Computed properties of RbLiZnSe2 (I-4m2)

This crystal was built from RbLiZnO2 (I-4m2; itself a constructed crystal) by replacing O by Se.

VASP relaxed the cell in r2SCAN, with PBE PAW potentials (Li_sv, Zn, Se, Rb_sv), a 520 eV cutoff, Gaussian smearing of 0.02 eV. That geometry also served for the hybrid HSE06 (VASP).

Computing times, on virtual CPUs of a shared AMD EPYC server
Method | k-points | One run
r2SCAN (VASP) | 6×6×6 | 3.5 min on 1 CPU
TASK (VASP) | 6×6×6 | 3.4 min on 1 CPU
mBJ (VASP) | 6×6×6 | 2 min on 1 CPU
SCAN0 (VASP) | 4×4×4 | 2.9 min on 12 CPUs
HSE06 (VASP) | 4×4×4 | 2.2 min on 12 CPUs
One run is the wall time to compute the 5-atom cell from scratch, at fixed geometry with those k-points, plus any analysis of its bands, orbitals and charges, which differs between methods.

For the thermal conductivity, force constants were fitted to randomly displaced supercells, with k-meshes of their own, for the phonons' Boltzmann equation with three-phonon, four-phonon and isotope scattering. The crystal is perfect, ordered and at its 0 K volume, and conduction and scattering by electrons are left out. With r2SCAN or PBEsol, half of about 90 measured crystals came within a fifth and nine in ten within a factor of 2, not counting the softest and most anharmonic, for which no value is given. Where no program gave Born charges under r2SCAN, PBEsol's were used, which in eleven tests changed a value by up to 4%. A random alloy can conduct several times less than an ordered one, and tens of times less if its masses differ widely. A learned potential lacks long-range dipole forces, and is typically 10 to 25% from DFT.

The crystal is tetragonal (I-4m2). Its primitive cell in POSCAR format:
RbLiZnSe2
1.0
0 -4.1491 0
-4.1491 0 0
2.0745 -2.0745 -7.0835
Li Se Zn Rb
1 2 1 1
Direct
0.25 0.25 0.5
0.3508 0.6492 0.2983
0.6492 0.3508 0.7017
0.75 0.75 0.5
0 0 0

Property | Method and value
Band gap (eV) | r2SCAN gives 2.46, HSE06 gives 2.94
Formation energy (eV/atom) | r2SCAN gives −1.267
Volume per atom (Å³) | r2SCAN gives 24.39
Mean lattice thermal conductivity at 300 K (W/(m K)) | r2SCAN gives 2.27

In r2SCAN the gap is direct; the valence edge is mainly Se p. The machine-learned potential PET-OMAD-S+D3(BJ) disagrees on the mean lattice thermal conductivity at 300 K, giving 3.08 W/(m K). SCAN0 typically makes a semiconductor's gap 0.7 eV too wide. The hybrid SCAN0 in the program VASP disagrees on the band gap, giving 3.90 eV.

At 0 K, PBEsol in the program VASP finds no imaginary vibration at the zone centre.